Relaxed surfaces of BaNi3O7 (R-3)

Miller indices refer to the conventional cell with roughly a = 7.4 Å, c = 18.4 Å. A slab's termination, or an adsorbate's site, needn't be the most stable one. Unless it was free, the lattice is the bulk crystal's, which may come from another functional.

A (0001) slab (4 Ba, 12 Ni and 28 O atoms), relaxed in r2SCAN+U:
44
Lattice="7.3974 0 0 -3.6987 6.4063 0 0 0 27.3186" pbc="T T F"
Ba 0 0 8.131
O -0.586 1.719 9.645
O 2.503 5.04 9.645
O -1.917 6.054 9.645
O 4.26 0.617 9.679
O 2.103 2.409 9.679
O 4.733 3.381 9.679
O 0 4.271 9.697
Ni 0.533 2.746 10.645
Ni -1.587 4.572 10.645
Ni 1.054 5.494 10.645
Ni 2.643 0.924 10.654
Ni 5.276 1.827 10.654
Ni 3.177 3.656 10.654
O 3.699 2.135 11.59
O -1.036 3.033 11.628
O 1.59 3.992 11.628
O -0.554 5.787 11.628
O 5.622 0.343 11.653
O 1.185 1.366 11.653
O 4.289 4.697 11.653
Ba 0 0 13.395
Ba 0 4.271 13.923
O 5.807 0.279 15.691
O 1.036 1.238 15.691
O 3.699 2.135 15.729
O -1.185 2.905 15.665
O 1.776 3.928 15.665
O 4.252 4.89 15.691
O -0.591 5.98 15.665
Ni 4.22 0.615 16.665
Ni -0.533 1.525 16.674
Ni 2.121 2.444 16.665
Ni 4.755 3.347 16.665
Ni 2.645 5.183 16.674
Ni -2.112 6.105 16.674
O 0 0 17.621
O 2.664 0.89 17.64
O 5.295 1.862 17.64
O 3.137 3.654 17.64
O 0.586 2.552 17.673
O -1.781 4.623 17.673
O 1.196 5.637 17.673
Ba 0 4.271 19.188

A (11-20) slab (6 Ba, 18 Ni and 42 O atoms), relaxed in r2SCAN+U with the first 26 atoms held:
66
Lattice="7.3803 0 0 -0.0341 10.4494 0 0 0 26.896" pbc="T T F"
O 5.364 1.188 11.599
Ba 1.431 3.633 11.599
Ba 5.916 6.816 11.599
O 1.982 9.262 11.599
Ni 5.244 2.98 12.119
O 3.509 7.197 12.195
O 6.914 9.378 12.161
O 1.128 7.132 12.627
Ni 6.834 0.74 12.665
O 5.286 4.691 12.776
O 6.782 2.524 13.189
Ni 1.033 8.975 13.184
O 2.658 4.915 13.373
O 1.015 0.31 13.524
O 4.272 2.701 13.707
Ni 2.606 6.699 13.712
O 5.767 0.533 14.12
Ni 4.22 4.485 14.231
O 2.511 8.542 14.269
O 4.105 6.296 14.735
O 0.13 8.477 14.701
Ni 5.809 2.245 14.778
Ba 2.243 1.591 15.297
O 5.689 4.037 15.297
O 1.657 6.413 15.297
Ba 5.104 8.858 15.297
O 7.198 3.013 7.903
O 0.229 2.081 8.623
Ni 1.577 8.048 8.717
O 3.225 4.131 8.772
O 1.386 9.771 8.906
O 4.961 2 8.982
Ni 3.277 5.841 9.276
Ni 4.78 3.713 9.531
O 5.02 5.516 9.495
O 3.247 7.705 9.555
O 6.324 10.21 9.584
Ba 3.709 10.418 9.888
Ni 6.412 1.556 9.983
O 0.397 7.921 10.098
O 1.781 5.852 10.255
Ni 0.435 9.716 10.504
O 6.304 3.341 10.617
O 3.86 3.253 11.016
O 0.494 1.048 11.06
Ni 2.065 7.475 11.064
O 3.179 4.176 15.836
Ni 1.574 8.199 15.832
O 7.193 1.972 15.88
O 4.75 1.884 16.279
Ni 3.204 5.958 16.392
O 1.858 9.822 16.641
O 3.242 7.753 16.798
Ni 4.641 3.669 16.913
Ba 7.31 5.256 17.008
O 4.695 5.464 17.312
O 0.392 7.969 17.341
Ni 6.273 1.511 17.365
O 5.999 10.158 17.401
Ni 0.362 9.833 17.62
O 6.092 3.225 17.914
O 2.253 5.903 17.99
O 0.449 1.094 18.124
Ni 2.062 7.626 18.18
O 3.445 3.144 18.273
O 3.856 2.211 18.993

A (11-20) slab (6 Ba, 18 Ni and 42 O atoms), relaxed in r2SCAN+U with the first 26 atoms held:
66
Lattice="7.3803 0 0 -0.0341 10.4494 0 0 0 26.896" pbc="T T F"
O 5.364 1.188 11.599
Ba 1.431 3.633 11.599
Ba 5.916 6.816 11.599
O 1.982 9.262 11.599
Ni 5.244 2.98 12.119
O 3.509 7.197 12.195
O 6.914 9.378 12.161
O 1.128 7.132 12.627
Ni 6.834 0.74 12.665
O 5.286 4.691 12.776
O 6.782 2.524 13.189
Ni 1.033 8.975 13.184
O 2.658 4.915 13.373
O 1.015 0.31 13.524
O 4.272 2.701 13.707
Ni 2.606 6.699 13.712
O 5.767 0.533 14.12
Ni 4.22 4.485 14.231
O 2.511 8.542 14.269
O 4.105 6.296 14.735
O 0.13 8.477 14.701
Ni 5.809 2.245 14.778
Ba 2.243 1.591 15.297
O 5.689 4.037 15.297
O 1.657 6.413 15.297
Ba 5.104 8.858 15.297
O 0.127 1.916 8.507
O 0.755 2.997 8.643
O 3.27 4.167 8.735
Ni 1.591 8.054 8.713
O 5.01 2.032 8.941
O 1.38 9.774 8.907
Ni 3.295 5.861 9.272
Ni 4.793 3.734 9.542
O 5.049 5.535 9.493
O 3.249 7.727 9.561
O 6.308 10.196 9.604
Ba 3.724 0.028 9.875
Ni 6.424 1.539 9.99
O 0.407 7.912 10.1
O 1.801 5.855 10.254
Ni 0.433 9.706 10.509
O 6.31 3.334 10.624
O 3.86 3.216 11.002
O 0.498 1.039 11.063
Ni 2.069 7.477 11.067
O 3.176 4.186 15.833
Ni 1.57 8.197 15.829
O 7.193 2.009 15.894
O 4.744 1.89 16.272
Ni 3.206 5.968 16.387
O 1.838 9.819 16.642
O 3.232 7.762 16.796
Ni 4.629 3.686 16.906
Ba 7.329 5.196 17.021
O 4.711 5.478 17.292
O 0.39 7.947 17.335
Ni 6.261 1.491 17.354
O 5.971 10.14 17.403
Ni 0.344 9.813 17.624
O 6.044 3.192 17.955
O 2.259 5.9 17.989
O 0.403 1.058 18.161
Ni 2.048 7.62 18.183
O 2.918 2.227 18.253
O 3.546 3.309 18.389

A (2-1-13) slab (8 Ba, 24 Ni and 56 O atoms), relaxed in r2SCAN+U:
88
Lattice="7.3803 0 0 -3.6731 12.2646 0 0 0 29.3563" pbc="T T F"
O 2.042 6.395 8.375
Ni 2.753 5.013 8.98
O 1.477 3.816 9.05
O 3.903 3.497 9.285
O 3.3 0.788 9.356
Ni 2.417 2.382 9.504
O -3.007 10.606 9.485
O 3.022 10.65 9.637
O 1.003 1.213 9.674
Ba 1.415 8.425 9.814
Ni -1.698 11.964 9.822
Ba 5.76 0.841 9.871
O 3.991 8.003 9.897
O -0.644 10.375 10.078
Ni -2.106 9.147 10.196
Ni 4.772 6.489 10.479
O 3.234 5.503 10.638
O -1.127 7.623 10.617
Ni 4.142 3.871 11.146
O 5.621 4.997 11.096
O 2.577 2.914 11.2
O 5.163 2.447 11.595
O -1.704 11.997 11.596
Ni -0.535 10.666 11.945
O 0.959 11.733 11.934
O -2.012 9.492 12.014
O 0.457 9.077 12.321
Ni -1.068 7.947 12.503
O -0.183 6.38 12.746
O 4.847 6.878 12.879
Ba 1.315 1.739 13.01
O 4.218 4.143 12.994
Ni 5.766 5.289 12.962
O -0.664 3.68 13.341
Ba 2.277 5.999 13.314
Ni 5.17 2.567 13.413
O 3.764 1.423 13.628
O 6.173 1.039 13.71
Ni 1.054 12.128 13.723
O -0.425 11.014 13.772
O 2.051 10.579 14.091
O -0.974 8.5 14.226
Ni 0.583 9.426 14.175
O 1.639 8.036 14.574
O 5.742 5.349 14.782
O 0.974 4.885 15.13
Ni -0.583 3.959 15.181
O 5.33 2.806 15.266
O 4.881 0.081 15.646
Ni 6.326 1.257 15.633
O 0.425 2.371 15.584
O 3.617 11.962 15.728
Ni 2.21 10.818 15.943
Ba 5.103 7.386 16.043
O 0.664 9.705 16.015
Ba -1.315 11.646 16.346
Ni 1.614 8.096 16.394
O 3.162 9.242 16.362
O 2.533 6.507 16.477
O 0.183 7.005 16.61
Ni 1.068 5.438 16.853
O -0.457 4.308 17.036
O 2.012 3.893 17.342
O 6.421 1.652 17.423
Ni 0.535 2.719 17.412
O 1.704 1.388 17.761
O 2.217 10.938 17.761
Ni 3.238 9.514 18.211
O -2.577 10.472 18.156
O 1.759 8.388 18.261
O 1.127 5.762 18.739
O 4.146 7.883 18.718
Ni 2.608 6.896 18.877
Ni 2.106 4.238 19.16
O 0.644 3.01 19.278
Ba 5.294 0.279 19.485
Ni 1.698 1.421 19.534
Ba -1.415 4.96 19.543
O 3.389 5.382 19.459
O 4.358 2.735 19.719
O -1.003 12.173 19.682
O 3.007 2.779 19.871
Ni -2.417 11.003 19.852
O 0.373 0.333 20.001
O 3.478 9.888 20.072
O -1.477 9.569 20.306
Ni 4.628 8.372 20.376
O -2.042 6.99 20.982

A (3-2-18) slab (14 Ba, 42 Ni and 98 O atoms), relaxed in r2SCAN+U:
154
Lattice="10.4494 0 0 -0.0241 16.5334 0 0 0 28.7733" pbc="T T F"
O 7.21 10.546 7.697
O 6.978 9.619 8.69
O 4.681 1.333 9.07
O 7.827 13.2 9.241
O 4.273 14.255 9.159
O 6.321 15.581 9.247
Ba 6.891 2.635 9.256
O 3.021 3.645 9.312
O 9.202 10.696 9.304
Ni 7.469 11.373 9.308
O 5.731 11.968 9.411
Ni 6.036 13.721 9.387
O 1.186 2.044 9.496
Ni 4.512 16.121 9.484
Ni 2.943 1.805 9.562
Ni 1.133 3.798 9.707
O 9.883 4.051 9.68
Ni 8.485 9.049 9.724
O 3.24 13.522 9.675
O 2.794 16.529 9.76
Ba 3.537 10.902 10.059
O 7.656 7.624 10.306
Ba 0.907 14.786 10.311
O 9.911 12.829 10.781
O 5.419 3.648 10.939
O 3.942 5.852 10.934
O 2.554 8.289 10.919
O 1.039 10.599 10.95
O 8.563 15.252 10.926
O 7.167 1 10.966
Ni 3.62 4.023 11.073
Ni 2.197 6.406 11.063
O 0.493 6.991 11.053
Ni 9.679 11.066 11.086
Ni 8.215 13.417 11.074
Ni 6.729 15.77 11.066
O 1.785 4.614 11.217
Ni 0.757 8.73 11.154
O 7.87 11.571 11.223
O 6.43 13.941 11.191
O 4.949 16.013 11.21
O 3.145 2.267 11.28
Ba 8.761 5.663 11.346
O 9.438 9.188 11.283
Ba 6.864 9.186 12.408
O 7.675 3.231 12.533
O 4.681 7.921 12.456
O 9.231 0.864 12.582
O 6.231 5.588 12.592
O 3.308 10.357 12.58
O 1.909 12.652 12.597
O 0.277 15.234 12.641
Ni 7.428 1.376 12.718
Ni 5.888 3.712 12.735
Ni 4.435 6.139 12.738
Ni 8.936 15.549 12.74
Ni 2.988 8.515 12.766
Ni 1.444 10.901 12.761
O 4.082 4.253 12.874
O 1.193 9.026 12.916
O 10.114 11.187 12.875
O 8.441 13.788 12.853
O 7.098 16.072 12.889
Ba 3.579 0.524 13.043
O 5.699 1.918 13.034
O 2.691 6.69 13.037
Ba 1.549 4.294 14.002
O 9.872 2.946 14.051
O 1.044 0.692 14.232
O 8.503 5.3 14.222
O 4.017 12.507 14.246
O 2.489 14.855 14.229
O 7.155 7.583 14.251
O 5.496 10.317 14.263
Ni 9.678 1.173 14.362
Ni 8.165 3.493 14.409
Ni 6.65 5.834 14.386
Ni 3.728 10.669 14.387
Ni 2.212 13.01 14.365
Ni 0.699 15.33 14.411
O 7.889 1.648 14.544
O 6.36 3.996 14.527
O 4.881 6.186 14.51
O 3.222 8.92 14.522
O 9.334 15.811 14.541
O 1.874 11.203 14.551
O 0.505 13.557 14.722
Ba 8.828 12.209 14.771
O 7.686 9.813 15.737
O 4.678 14.585 15.739
Ba 6.798 15.979 15.73
O 3.279 0.431 15.884
O 1.937 2.715 15.92
O 0.264 5.316 15.898
O 9.184 7.477 15.858
O 6.295 12.25 15.899
Ni 1.441 0.954 16.034
Ni 8.933 5.602 16.013
Ni 7.389 7.988 16.007
Ni 5.942 10.364 16.036
Ni 4.489 12.79 16.039
O 10.1 1.269 16.132
Ni 2.949 15.127 16.055
O 8.468 3.85 16.177
O 7.069 6.146 16.193
O 4.146 10.915 16.181
O 2.702 13.272 16.241
O 1.146 15.639 16.192
O 5.697 8.582 16.317
Ba 3.513 7.317 16.366
Ba 1.616 10.84 17.427
O 0.939 7.315 17.49
O 7.232 14.236 17.494
O 5.428 0.49 17.563
O 3.947 2.562 17.582
O 2.507 4.932 17.55
Ni 9.62 7.773 17.619
O 8.592 11.889 17.557
Ni 3.648 0.733 17.708
Ni 2.162 3.086 17.699
Ni 0.698 5.437 17.687
O 9.884 9.512 17.721
Ni 8.181 10.096 17.71
Ni 6.757 12.48 17.701
O 1.814 1.251 17.847
O 9.338 5.904 17.824
O 6.435 10.651 17.84
O 4.958 12.855 17.834
O 3.21 15.503 17.808
O 7.823 8.214 17.854
O 0.466 3.673 17.992
Ba 9.47 1.717 18.462
O 2.721 8.879 18.468
Ba 6.84 5.601 18.714
Ni 1.892 7.454 19.049
O 7.559 16.507 19.013
O 7.137 2.981 19.098
O 0.494 12.452 19.093
Ni 9.244 12.705 19.067
Ni 7.434 14.698 19.212
Ni 5.865 0.382 19.289
O 9.191 14.459 19.277
Ni 4.341 2.782 19.386
O 4.646 4.535 19.363
O 4.056 0.922 19.527
O 2.55 3.303 19.532
Ni 2.908 5.13 19.465
O 1.175 5.807 19.469
O 7.356 12.858 19.461
Ba 3.487 13.868 19.518
O 6.104 2.248 19.614
O 5.696 15.17 19.703
O 3.399 6.884 20.084
O 3.167 5.957 21.076
